Relaxed structures: Pm-3m Ti3AlN(110) on R-3c GaF3(10-14)

3 cells of Ti3AlN(110) on 2 of GaF3(10-14), with [1-11] along [20-2-1]; the film is strained by −0.2% and −4.1% in the plane and +2.4% along its normal. The learned potential PET-MAD placed the film on the substrate, for up to three pairs of terminations. DFT then relaxed up to 6 Å on each side of the interface, with the rest of the substrate held and the rest of the film rigid, and the same atoms of each slab alone.

The interface (12 Al, 84 F, 28 Ga, 12 N and 36 Ti atoms), relaxed in r2SCAN+rVV10:
172
Lattice="0 7.1002 0 -9.6583 0 0 0 0 43.2" pbc="T T F"
F -5.747 1.962 6.638
F -0.917 1.962 6.638
F -8.774 5.488 6.603
F -3.945 5.488 6.603
Ga -4.881 1.603 8.091
Ga -0.052 1.603 8.091
Ga -9.604 5.149 8.082
Ga -4.775 5.149 8.082
F -8.992 3.361 8.189
F -4.162 3.361 8.189
F -5.481 6.912 8.187
F -0.652 6.912 8.187
F -8.123 1.047 8.928
F -3.294 1.047 8.928
F -6.359 4.604 8.928
F -1.53 4.604 8.928
F -5.763 1.953 9.71
F -0.934 1.953 9.71
F -8.719 5.499 9.698
F -3.89 5.499 9.698
Ga -7.271 1.333 10.625
Ga -2.442 1.333 10.625
F -7.891 3.12 10.649
F -3.062 3.12 10.649
Ga -7.218 4.882 10.625
Ga -2.388 4.882 10.625
F -6.599 6.668 10.651
F -1.77 6.668 10.651
F -5.687 4.313 11.549
F -0.858 4.313 11.549
F -8.796 0.761 11.554
F -3.967 0.761 11.554
F -6.365 1.643 12.268
F -1.536 1.643 12.268
F -8.122 5.193 12.268
F -3.293 5.193 12.268
Ga -4.829 1.063 13.21
Ga 0 1.063 13.21
F -9.001 2.838 13.21
F -4.172 2.838 13.21
Ga -4.829 4.613 13.21
Ga 0 4.613 13.21
F -5.487 6.388 13.21
F -0.657 6.388 13.21
F -8.122 0.483 14.152
F -3.293 0.483 14.152
F -6.365 4.033 14.152
F -1.536 4.033 14.152
F -5.708 1.377 14.857
F -0.879 1.377 14.857
F -8.78 4.927 14.857
F -3.95 4.927 14.857
Ga -7.244 0.797 15.799
Ga -2.415 0.797 15.799
F -7.901 2.572 15.799
F -3.072 2.572 15.799
Ga -7.244 4.347 15.799
Ga -2.415 4.347 15.799
F -6.586 6.122 15.799
F -1.757 6.122 15.799
F -8.78 0.217 16.741
F -3.95 0.217 16.741
F -5.708 3.767 16.741
F -0.879 3.767 16.741
F -6.365 1.111 17.446
F -1.536 1.111 17.446
F -8.122 4.661 17.446
F -3.293 4.661 17.446
Ga -4.829 0.531 18.388
Ga 0 0.531 18.388
F -9.001 2.306 18.388
F -4.172 2.306 18.388
Ga -4.829 4.081 18.388
Ga 0 4.081 18.388
F -5.487 5.856 18.388
F -0.657 5.856 18.388
F -8.123 0.008 19.315
F -6.333 3.46 19.345
F -1.483 3.532 19.438
F -3.32 7.046 19.36
F -0.892 0.834 20.014
F -5.703 0.883 20.022
F -8.742 4.376 20.011
F -3.924 4.387 20.02
F -6.614 5.635 20.758
Ga -7.232 0.302 20.94
Ga -2.425 0.282 20.972
F -7.945 2.075 21.026
F -3.042 2.059 20.995
Ga -7.184 3.852 20.972
Ga -2.422 3.828 21.067
F -1.789 5.604 21.062
F -8.72 6.747 21.91
F -5.741 3.28 22.039
F -3.92 6.968 22.044
F -0.945 3.308 22.195
F -1.453 0.588 22.537
F -6.416 0.782 22.57
F -3.41 4.129 22.618
F -8.186 4.156 22.554
F -5.878 5.532 23.017
Ga -9.215 2.841 23.469
Ga -5.006 0.009 23.605
Ga -9.609 7.085 23.555
Ga -5.037 3.996 23.772
F -6.588 2.787 24.431
F -3.669 2.285 24.684
F -1.863 4.833 24.701
F -2.301 0.234 24.919
F -7.312 5.154 24.995
F -7.266 0.473 25.538
F -1.177 2.548 25.652
Ti -9.124 1.322 25.78
Ti -3.115 3.829 25.845
Ti -3.852 0.762 26.021
Ti -7.49 3.523 26.046
Ti -5.684 5.75 25.975
Ti -1.356 6.085 26.185
Ti -6.813 1.093 27.413
N -8.444 2.256 27.415
Ti -0.449 3.349 27.392
N -2.04 4.59 27.43
N -5.159 7.035 27.41
Al -5.265 3.458 27.585
Al -8.59 5.721 27.573
Ti -3.653 5.731 27.818
Al -1.999 0.907 27.886
Ti -9.253 0.906 28.894
Ti -2.8 3.257 28.916
Ti -6.222 5.865 28.927
Ti -7.742 3.337 29.032
Ti -4.529 1.021 29.059
Ti -1.231 5.574 29.14
Ti -5.245 3.447 30.423
Al -6.879 1.056 30.474
N -3.638 2.248 30.498
Al -0.429 3.343 30.478
N -6.849 4.612 30.457
Ti -8.49 5.732 30.549
Al -3.657 5.777 30.524
N -0.397 6.962 30.486
Ti -2.061 0.977 30.569
Ti -9.267 1.074 31.986
Ti -4.433 1.068 31.982
Ti -7.652 3.435 31.982
Ti -2.828 3.441 31.986
Ti -6.047 5.808 31.986
Ti -1.213 5.802 31.982
Ti -6.852 1.072 33.405
Ti -0.413 3.439 33.405
Ti -3.632 5.805 33.405
Al -2.02 1.074 33.466
N -8.458 2.258 33.477
Al -5.239 3.441 33.466
N -2.019 4.625 33.477
Al -8.459 5.808 33.466
N -5.239 6.992 33.477
Ti -4.438 1.032 35.012
Ti -9.263 1.11 35.009
Ti -7.657 3.399 35.012
Ti -2.825 3.476 35.009
Ti -6.044 5.843 35.009
Ti -1.218 5.765 35.012
Al -6.851 1.073 36.259
Al -0.412 3.44 36.259
Al -3.631 5.807 36.259
N -3.624 2.254 36.361
N -6.844 4.62 36.361
N -0.405 6.987 36.361
Ti -2.019 1.071 36.604
Ti -5.238 3.438 36.604
Ti -8.458 5.804 36.604

The strained slab of Pm-3m Ti3AlN(110) alone (12 Al, 12 N and 36 Ti atoms), relaxed in r2SCAN+rVV10:
60
Lattice="0 7.1002 0 -9.6583 0 0 0 0 24" pbc="T T F"
Ti -9.176 1.038 6.747
Ti -4.455 1.029 6.742
Ti -7.674 3.395 6.742
Ti -2.737 3.404 6.747
Ti -5.957 5.771 6.747
Ti -1.235 5.762 6.742
Al -1.986 1.034 8.082
N -8.425 2.217 8.147
Al -5.205 3.4 8.082
N -1.986 4.584 8.147
Al -8.425 5.767 8.082
N -5.205 6.951 8.147
Ti -6.814 1.035 8.289
Ti -0.375 3.401 8.289
Ti -3.595 5.768 8.289
Ti -9.222 1.034 9.655
Ti -4.406 1.035 9.651
Ti -7.625 3.402 9.651
Ti -2.783 3.401 9.655
Ti -6.003 5.768 9.655
Ti -1.187 5.769 9.651
Al -6.815 1.032 11.132
Ti -1.986 1.032 11.133
N -3.596 2.216 11.135
Ti -5.206 3.398 11.133
Al -0.376 3.399 11.132
N -6.815 4.583 11.135
Ti -8.425 5.765 11.133
Al -3.596 5.766 11.132
N -0.376 6.949 11.135
Ti -9.234 1.032 12.633
Ti -4.4 1.026 12.628
Ti -7.619 3.392 12.628
Ti -2.795 3.398 12.633
Ti -6.014 5.765 12.633
Ti -1.18 5.759 12.628
Ti -6.819 1.029 14.051
Al -1.987 1.031 14.112
N -8.425 2.216 14.123
Al -5.206 3.398 14.112
Ti -0.38 3.396 14.051
N -1.986 4.582 14.123
Al -8.426 5.765 14.112
Ti -3.599 5.763 14.051
N -5.206 6.949 14.123
Ti -4.405 0.989 15.658
Ti -9.23 1.067 15.656
Ti -7.625 3.356 15.658
Ti -2.792 3.434 15.656
Ti -1.186 5.723 15.658
Ti -6.011 5.801 15.656
Al -6.818 1.031 16.906
Al -0.379 3.397 16.906
Al -3.598 5.764 16.906
N -3.592 2.211 17.007
N -6.811 4.578 17.007
N -0.372 6.944 17.007
Ti -1.986 1.028 17.25
Ti -5.205 3.395 17.25
Ti -8.425 5.762 17.25

The interface (12 Al, 84 F, 28 Ga, 12 N and 36 Ti atoms), relaxed in r2SCAN+rVV10:
172
Lattice="0 7.1002 0 -9.6583 0 0 0 0 44.8" pbc="T T F"
F -8.774 5.488 7.128
F -3.945 5.488 7.128
F -5.747 1.962 7.162
F -0.917 1.962 7.162
Ga -4.881 1.603 8.616
Ga -0.052 1.603 8.616
Ga -9.604 5.149 8.606
Ga -4.775 5.149 8.606
F -8.992 3.361 8.714
F -4.162 3.361 8.714
F -5.481 6.912 8.712
F -0.652 6.912 8.712
F -8.123 1.047 9.452
F -3.294 1.047 9.452
F -6.359 4.604 9.453
F -1.53 4.604 9.453
F -5.763 1.953 10.235
F -0.934 1.953 10.235
F -8.719 5.499 10.223
F -3.89 5.499 10.223
Ga -7.271 1.333 11.149
Ga -2.442 1.333 11.149
Ga -7.218 4.882 11.15
Ga -2.388 4.882 11.15
F -7.891 3.12 11.173
F -3.062 3.12 11.173
F -6.599 6.668 11.175
F -1.77 6.668 11.175
F -8.796 0.761 12.079
F -3.967 0.761 12.079
F -5.687 4.313 12.074
F -0.858 4.313 12.074
F -6.365 1.643 12.793
F -1.536 1.643 12.793
F -8.122 5.193 12.793
F -3.293 5.193 12.793
Ga -4.829 1.063 13.735
Ga 0 1.063 13.735
F -9.001 2.838 13.735
F -4.172 2.838 13.735
Ga -4.829 4.613 13.735
Ga 0 4.613 13.735
F -5.487 6.388 13.735
F -0.657 6.388 13.735
F -8.122 0.483 14.677
F -3.293 0.483 14.677
F -6.365 4.033 14.677
F -1.536 4.033 14.677
F -5.708 1.377 15.382
F -0.879 1.377 15.382
F -8.78 4.927 15.382
F -3.95 4.927 15.382
Ga -7.244 0.797 16.324
Ga -2.415 0.797 16.324
F -7.901 2.572 16.324
F -3.072 2.572 16.324
Ga -7.244 4.347 16.324
Ga -2.415 4.347 16.324
F -6.586 6.122 16.324
F -1.757 6.122 16.324
F -8.78 0.217 17.266
F -3.95 0.217 17.266
F -5.708 3.767 17.266
F -0.879 3.767 17.266
F -6.365 1.111 17.971
F -1.536 1.111 17.971
F -8.122 4.661 17.971
F -3.293 4.661 17.971
Ga -4.829 0.531 18.913
Ga 0 0.531 18.913
F -9.001 2.306 18.913
F -4.172 2.306 18.913
Ga -4.829 4.081 18.913
Ga 0 4.081 18.913
F -5.487 5.856 18.913
F -0.657 5.856 18.913
F -6.349 3.49 19.853
F -1.541 3.534 19.864
F -8.165 7.063 19.894
F -3.326 7.064 19.918
F -5.718 0.867 20.532
F -8.777 4.381 20.537
F -0.9 0.839 20.553
F -3.956 4.412 20.558
F -6.642 5.62 21.384
Ga -7.234 0.302 21.491
F -7.933 2.06 21.488
F -3.08 2.067 21.516
Ga -7.218 3.814 21.486
Ga -2.435 3.831 21.495
Ga -2.414 0.308 21.551
F -1.774 5.623 21.598
F -5.699 3.156 22.447
F -0.918 3.316 22.477
F -8.729 6.911 22.642
F -3.851 6.91 22.624
F -6.37 0.687 23.083
F -1.4 0.742 23.134
F -3.332 4.101 23.147
F -8.122 4.19 23.058
F -5.723 5.32 23.684
Ga -0.193 4.427 23.899
Ga -4.924 3.706 24.099
Ga -9.542 0.427 24.205
Ga -5.023 6.981 24.227
F -9.019 2.157 24.615
F -4.19 2.233 24.939
F -6.556 3.367 24.994
F -8.088 6.963 25.289
F -4.014 4.689 25.52
F -1.095 6.982 25.489
F -1.567 3.186 25.663
Ti -1.69 5.149 26.333
Ti -7.901 2.94 26.38
Ti -4.665 0.949 26.535
Ti -7.406 0.365 27.127
Ti -0.964 2.772 27.543
Ti -4.18 5.24 27.487
N -8.896 1.696 27.567
N -5.658 6.621 27.599
N -2.534 4.12 27.801
Al -8.998 5.075 27.776
Al -2.491 0.384 27.922
Al -5.783 2.851 28.003
Ti -9.625 0.381 28.997
Ti -6.604 5.274 28.985
Ti -3.347 2.81 29.067
Ti -4.967 0.487 29.313
Ti -8.15 2.792 29.258
Ti -1.664 5.209 29.279
Al -0.858 2.908 30.637
N -7.273 4.149 30.611
Al -4.094 5.302 30.642
N -0.803 6.517 30.642
Ti -2.438 0.549 30.725
Al -7.309 0.556 30.681
N -4.048 1.764 30.664
Ti -8.887 5.297 30.711
Ti -5.69 2.941 30.75
Ti -4.857 0.614 32.148
Ti -0.027 0.614 32.148
Ti -8.076 2.981 32.148
Ti -3.247 2.981 32.148
Ti -6.466 5.347 32.148
Ti -1.637 5.348 32.148
Ti -7.287 0.572 33.588
Al -2.476 0.568 33.622
N -8.872 1.787 33.631
Al -5.696 2.934 33.622
Ti -0.848 2.938 33.588
N -2.433 4.154 33.631
Al -8.915 5.301 33.622
Ti -4.068 5.305 33.588
N -5.653 6.521 33.631
Ti -0.097 0.494 35.007
Ti -3.316 2.861 35.007
Ti -6.535 5.228 35.007
Ti -4.918 0.485 35.25
Ti -8.137 2.851 35.25
Ti -1.698 5.218 35.25
Al -7.346 0.469 36.418
Al -0.907 2.836 36.418
Al -4.126 5.202 36.418
Ti -2.518 0.503 36.566
Ti -5.737 2.869 36.566
Ti -8.956 5.236 36.566
N -4.094 1.728 36.672
N -7.314 4.095 36.672
N -0.875 6.462 36.672
Ti -9.639 0.676 37.709
Ti -3.2 3.043 37.709
Ti -6.42 5.41 37.709

The strained slab of Pm-3m Ti3AlN(110) alone (12 Al, 12 N and 36 Ti atoms), relaxed in r2SCAN+rVV10:
60
Lattice="0 7.1002 0 -9.6583 0 0 0 0 25.6" pbc="T T F"
Ti -4.848 0.609 7.209
Ti -8.068 2.975 7.209
Ti -1.629 5.342 7.21
N -8.956 1.663 8.243
N -2.517 4.029 8.243
N -5.736 6.396 8.244
Ti -7.375 0.447 8.402
Ti -0.936 2.814 8.403
Ti -4.155 5.182 8.403
Al -2.551 0.411 8.485
Al -5.771 2.778 8.484
Al -8.99 5.144 8.485
Ti -0.116 0.454 9.692
Ti -3.336 2.821 9.692
Ti -6.555 5.188 9.692
Ti -4.954 0.444 9.931
Ti -8.173 2.811 9.931
Ti -1.734 5.178 9.931
Al -7.321 0.531 11.286
Ti -2.466 0.555 11.347
N -4.066 1.751 11.294
Ti -5.686 2.921 11.347
Al -0.882 2.898 11.286
N -7.286 4.118 11.294
Ti -8.905 5.288 11.347
Al -4.101 5.265 11.286
N -0.847 6.485 11.294
Ti -4.868 0.597 12.8
Ti -0.038 0.597 12.8
Ti -8.088 2.964 12.8
Ti -3.258 2.964 12.8
Ti -6.477 5.33 12.8
Ti -1.649 5.331 12.8
Ti -7.298 0.555 14.241
Ti -0.859 2.922 14.241
Ti -4.079 5.288 14.241
Al -2.488 0.551 14.275
N -8.884 1.77 14.283
Al -5.707 2.917 14.275
N -2.445 4.137 14.283
Al -8.926 5.284 14.275
N -5.664 6.504 14.283
Ti -0.108 0.477 15.659
Ti -3.327 2.844 15.659
Ti -6.547 5.211 15.659
Ti -4.929 0.468 15.903
Ti -8.149 2.834 15.903
Ti -1.71 5.201 15.903
Al -7.357 0.452 17.071
Al -0.918 2.819 17.071
Al -4.138 5.186 17.071
Ti -2.529 0.486 17.219
Ti -5.748 2.853 17.219
Ti -8.968 5.219 17.219
N -4.106 1.711 17.325
N -7.325 4.078 17.325
N -0.886 6.445 17.325
Ti -9.651 0.659 18.361
Ti -3.212 3.026 18.361
Ti -6.431 5.393 18.361

The interface (12 Al, 84 F, 28 Ga, 12 N and 36 Ti atoms), relaxed in r2SCAN+rVV10:
172
Lattice="0 7.1002 0 -9.6583 0 0 0 0 43.2" pbc="T T F"
F -8.774 5.488 6.54
F -3.945 5.488 6.54
F -5.747 1.962 6.574
F -0.917 1.962 6.574
Ga -4.881 1.603 8.028
Ga -0.052 1.603 8.028
Ga -9.604 5.149 8.018
Ga -4.775 5.149 8.018
F -8.992 3.361 8.126
F -4.162 3.361 8.126
F -5.481 6.912 8.124
F -0.652 6.912 8.124
F -8.123 1.047 8.864
F -3.294 1.047 8.864
F -6.359 4.604 8.865
F -1.53 4.604 8.865
F -5.763 1.953 9.647
F -0.934 1.953 9.647
F -8.719 5.499 9.635
F -3.89 5.499 9.635
Ga -7.271 1.333 10.562
Ga -2.442 1.333 10.562
F -7.891 3.12 10.585
F -3.062 3.12 10.585
Ga -7.218 4.882 10.562
Ga -2.388 4.882 10.562
F -6.599 6.668 10.588
F -1.77 6.668 10.588
F -8.796 0.761 11.491
F -3.967 0.761 11.491
F -5.687 4.313 11.486
F -0.858 4.313 11.486
F -6.365 1.643 12.205
F -1.536 1.643 12.205
F -8.122 5.193 12.205
F -3.293 5.193 12.205
Ga -4.829 1.063 13.147
Ga 0 1.063 13.147
F -9.001 2.838 13.147
F -4.172 2.838 13.147
Ga -4.829 4.613 13.147
Ga 0 4.613 13.147
F -5.487 6.388 13.147
F -0.657 6.388 13.147
F -8.122 0.483 14.089
F -3.293 0.483 14.089
F -6.365 4.033 14.089
F -1.536 4.033 14.089
F -5.708 1.377 14.794
F -0.879 1.377 14.794
F -8.78 4.927 14.794
F -3.95 4.927 14.794
Ga -7.244 0.797 15.736
Ga -2.415 0.797 15.736
F -7.901 2.572 15.736
F -3.072 2.572 15.736
Ga -7.244 4.347 15.736
Ga -2.415 4.347 15.736
F -6.586 6.122 15.736
F -1.757 6.122 15.736
F -8.78 0.217 16.678
F -3.95 0.217 16.678
F -5.708 3.767 16.678
F -0.879 3.767 16.678
F -6.365 1.111 17.383
F -1.536 1.111 17.383
F -8.122 4.661 17.383
F -3.293 4.661 17.383
Ga -4.829 0.531 18.325
Ga 0 0.531 18.325
F -9.001 2.306 18.325
F -4.172 2.306 18.325
Ga -4.829 4.081 18.325
Ga 0 4.081 18.325
F -5.487 5.856 18.325
F -0.657 5.856 18.325
F -8.101 7.061 19.21
F -3.291 7.054 19.24
F -1.501 3.51 19.311
F -6.306 3.55 19.399
F -0.876 0.864 19.946
F -5.692 0.846 19.951
F -8.76 4.391 19.975
F -3.915 4.407 19.951
Ga -7.252 0.294 20.841
Ga -2.427 0.298 20.859
F -7.903 2.074 20.878
F -3.077 2.069 20.884
Ga -2.407 3.849 20.94
F -1.754 5.635 20.906
Ga -7.281 3.854 21.034
F -6.599 5.619 20.956
F -8.811 6.755 21.695
F -3.92 6.785 21.863
F -0.959 3.303 21.997
F -5.812 3.34 22.139
F -6.36 0.747 22.426
F -1.53 0.684 22.456
F -3.318 4.194 22.553
F -8.246 4.122 22.664
Ga -0.004 0.019 23.303
Ga -4.869 0.165 23.401
F -8.937 1.675 23.459
F -3.948 1.722 23.521
F -0.812 5.529 23.629
F -5.648 5.657 23.609
Ga -4.749 3.645 23.707
Ga -0.131 3.561 23.74
F -8.155 6.526 24.311
F -3.533 6.418 24.829
F -6.001 1.073 24.883
F -1.45 0.689 24.964
Ti -0.866 2.356 26.135
Ti -4.155 4.625 26.124
Ti -7.372 6.952 26.057
Al -2.519 7.043 26.279
Al -5.685 2.253 26.386
N -2.513 3.486 26.393
N -8.929 1.078 26.523
Al -8.953 4.583 26.517
N -5.749 5.86 26.527
Ti -8.079 2.261 27.82
Ti -3.368 2.292 27.766
Ti -6.571 4.595 27.784
Ti -1.676 4.665 27.768
Ti -9.656 6.903 27.825
Ti -4.971 7.06 27.872
Ti -2.486 7.023 29.201
N -4.08 1.115 29.312
Al -0.891 2.293 29.294
N -7.314 3.454 29.331
Al -4.115 4.64 29.311
N -0.906 5.813 29.32
Ti -5.709 2.267 29.43
Ti -8.938 4.636 29.428
Al -7.325 7.001 29.382
Ti -8.143 2.29 30.835
Ti -3.263 2.269 30.81
Ti -6.516 4.646 30.831
Ti -1.731 4.683 30.825
Ti -4.859 6.979 30.811
Ti -0.116 7.063 30.795
N -8.937 1.101 32.314
Al -5.716 2.285 32.3
Ti -0.889 2.283 32.313
N -2.498 3.468 32.314
Al -8.936 4.652 32.3
Ti -4.109 4.65 32.313
N -5.717 5.835 32.314
Ti -7.328 7.017 32.313
Al -2.497 7.019 32.3
Ti -8.133 2.284 33.794
Ti -3.299 2.287 33.793
Ti -6.519 4.654 33.793
Ti -1.694 4.651 33.794
Ti -4.914 7.017 33.794
Ti -0.08 7.02 33.793
Ti -5.716 2.289 35.247
Ti -8.935 4.656 35.247
Ti -2.496 7.023 35.247
N -4.107 1.106 35.252
Al -0.885 2.289 35.335
N -7.326 3.473 35.252
Al -4.104 4.656 35.335
N -0.887 5.839 35.252
Al -7.324 7.022 35.335
Ti -8.086 2.319 36.712
Ti -3.338 2.256 36.715
Ti -6.558 4.623 36.715
Ti -1.648 4.686 36.712
Ti -0.119 6.989 36.715
Ti -4.867 7.053 36.712

The strained slab of Pm-3m Ti3AlN(110) alone (12 Al, 12 N and 36 Ti atoms), relaxed in r2SCAN+rVV10:
60
Lattice="0 7.1002 0 -9.6583 0 0 0 0 24" pbc="T T F"
Ti -7.439 0.006 6.731
Ti -1 2.373 6.731
Ti -4.22 4.74 6.731
N -9.049 1.19 6.933
N -2.61 3.557 6.933
N -5.829 5.923 6.933
Al -2.61 0.007 7.075
Al -5.83 2.374 7.075
Al -9.049 4.74 7.075
Ti -5.019 0.03 8.324
Ti -8.238 2.397 8.324
Ti -3.421 2.351 8.325
Ti -6.641 4.718 8.325
Ti -1.799 4.764 8.324
Ti -0.202 7.084 8.325
Al -7.44 0.006 9.831
Al -1.001 2.373 9.831
Al -4.221 4.74 9.831
Ti -2.611 0.006 9.921
N -4.22 1.19 9.852
Ti -5.83 2.373 9.921
N -7.44 3.557 9.852
Ti -9.05 4.739 9.921
N -1.001 5.923 9.852
Ti -0.189 0.012 11.35
Ti -8.253 2.365 11.347
Ti -3.408 2.379 11.35
Ti -6.627 4.746 11.35
Ti -1.815 4.732 11.347
Ti -5.034 7.099 11.347
Ti -7.441 0.007 12.847
Al -2.61 0.009 12.834
N -9.049 1.192 12.848
Al -5.829 2.376 12.834
Ti -1.002 2.374 12.847
N -2.611 3.558 12.848
Al -9.048 4.743 12.834
Ti -4.222 4.741 12.847
N -5.83 5.925 12.848
Ti -5.027 0.008 14.327
Ti -0.193 0.011 14.326
Ti -8.246 2.374 14.327
Ti -3.412 2.378 14.326
Ti -6.631 4.744 14.326
Ti -1.807 4.741 14.327
Ti -2.609 0.013 15.781
N -4.22 1.196 15.786
Ti -5.829 2.38 15.781
N -7.439 3.563 15.786
Ti -9.048 4.747 15.781
N -1 5.93 15.786
Al -7.436 0.013 15.869
Al -0.998 2.379 15.869
Al -4.217 4.746 15.869
Ti -4.98 0.043 17.246
Ti -3.451 2.346 17.249
Ti -8.199 2.41 17.246
Ti -6.67 4.713 17.249
Ti -1.76 4.777 17.246
Ti -0.232 7.08 17.249
